Relaxed structures: In0.875Ga0.125As/AlAs0.5Sb0.5 on In0.375Al0.625As(001)

Each layer is strained to the substrate's lattice, and an alloy is one quasirandom cell.

Bulk AlAs0.5Sb0.5, strained in its (001) plane (AlAs0.5Sb0.5), relaxed in r2SCAN+rVV10:
{"group": "C2", "cell": {"a": 11.646, "b": 11.646, "c": 11.984, "beta": 90.0}, "sites": [["Al", "2a", 0, 0.2484, 0], ["Al", "2a", 0, 0.7646, 0], ["Al", "2b", 0, 0.2365, 0.5], ["Al", "2b", 0, 0.7495, 0.5], ["Al", "4c", 0.0056, 0.0067, 0.7597], ["Al", "4c", 0.008, 0.4919, 0.7602], ["Al", "4c", 0.2359, 0.2499, 0.7505], ["Al", "4c", 0.2419, 0.0075, 0.5103], ["Al", "4c", 0.2434, 0.994, 0.0083], ["Al", "4c", 0.2494, 0.2506, 0.2308], ["As", "4c", 0.1191, 0.1253, 0.6306], ["As", "4c", 0.1211, 0.1248, 0.12], ["As", "4c", 0.1251, 0.8801, 0.8797], ["As", "4c", 0.1257, 0.3698, 0.8811], ["Sb", "4c", 0.1251, 0.3711, 0.3707], ["Sb", "4c", 0.1257, 0.879, 0.3703], ["Sb", "4c", 0.1283, 0.6253, 0.1208], ["Sb", "4c", 0.1303, 0.6247, 0.6299]]}

A superlattice of the two layers (24 Al, 38 As, 3 Ga, 21 In and 10 Sb atoms), relaxed in r2SCAN:
96
Lattice="8.235 0 0 0 8.235 0 0 0 36.7338" pbc="T T T"
In 0.008 4.106 0.635
In 8.215 0.012 0.667
Ga 4.113 4.039 0.706
In 4.136 0.078 0.75
As 2.138 4.079 2.182
As 6.1 4.09 2.162
As 2.033 0.024 2.282
As 6.201 0.016 2.308
In 2.073 6.148 3.806
In 6.16 6.135 3.811
In 2.052 2.077 3.891
In 6.182 2.093 3.86
As 4.118 6.168 5.423
As 8.233 6.158 5.404
As 4.137 2.06 5.474
As 8.214 2.069 5.491
In 4.144 4.137 7.049
In 4.142 8.209 7.046
In 8.208 4.147 7.06
In 8.205 8.199 7.059
As 2.063 4.119 8.598
As 2.07 8.233 8.622
As 6.171 4.216 8.704
As 6.157 8.131 8.726
In 2.086 2.077 10.203
In 6.156 2.071 10.21
In 2.081 6.159 10.202
Ga 6.156 6.157 10.214
As 4.208 6.082 11.749
As 8.143 6.171 11.66
As 0.007 2.058 11.758
As 4.117 2.156 11.851
Ga 4.141 4.144 13.3
In 8.217 4.142 13.31
In 4.124 8.208 13.295
In 8.23 8.206 13.3
As 6.076 4.131 14.823
As 2.162 4.152 14.784
As 2.063 8.208 14.89
As 6.174 8.226 14.881
In 2.094 2.091 16.419
In 6.14 2.064 16.43
In 2.081 6.149 16.486
In 6.158 6.176 16.463
As 8.23 2.062 18.004
As 4.122 2.051 18.094
As 4.134 6.19 18.117
As 8.223 6.173 18.074
Al 8.232 0.029 19.423
Al 4.21 4.116 19.44
Al 8.155 4.089 19.39
Al 4.12 0.007 19.493
As 2.033 0.027 20.862
As 6.201 0.019 20.854
Sb 2.045 4.106 20.934
As 6.202 4.095 20.885
Al 6.258 6.186 22.23
Al 6.19 2.043 22.303
Al 2.052 1.937 22.424
Al 1.956 6.314 22.356
As 4.159 2.002 23.755
As 8.199 2.02 23.764
Sb 4.147 6.209 23.816
As 8.183 6.223 23.769
Al 8.222 4.118 25.101
Al 8.132 0.01 25.22
Al 4.12 3.973 25.223
Al 4.238 0.123 25.344
Sb 2.028 0.04 26.791
As 6.228 0.056 26.779
Sb 2.011 4.067 26.787
Sb 6.214 4.086 26.796
Al 6.186 6.312 28.226
Al 6.29 1.945 28.353
Al 2.06 6.172 28.352
Al 1.92 2.05 28.48
Sb 4.148 2.021 29.902
As 8.177 1.998 29.935
Sb 4.167 6.225 29.909
Sb 8.194 6.215 29.921
Al 8.108 3.998 31.356
Al 8.224 0.1 31.518
Al 4.263 4.118 31.463
Al 4.118 0.013 31.595
Sb 2.033 4.092 32.864
As 6.223 4.079 32.936
As 6.189 0.036 32.966
As 2.038 0.052 32.956
Al 6.273 6.167 34.291
Al 6.163 2.068 34.41
Al 1.947 6.262 34.35
Al 2.082 2.004 34.472
As 8.225 2.044 35.764
Sb 4.123 6.106 35.831
As 8.213 6.194 35.777
As 4.136 2.132 35.864
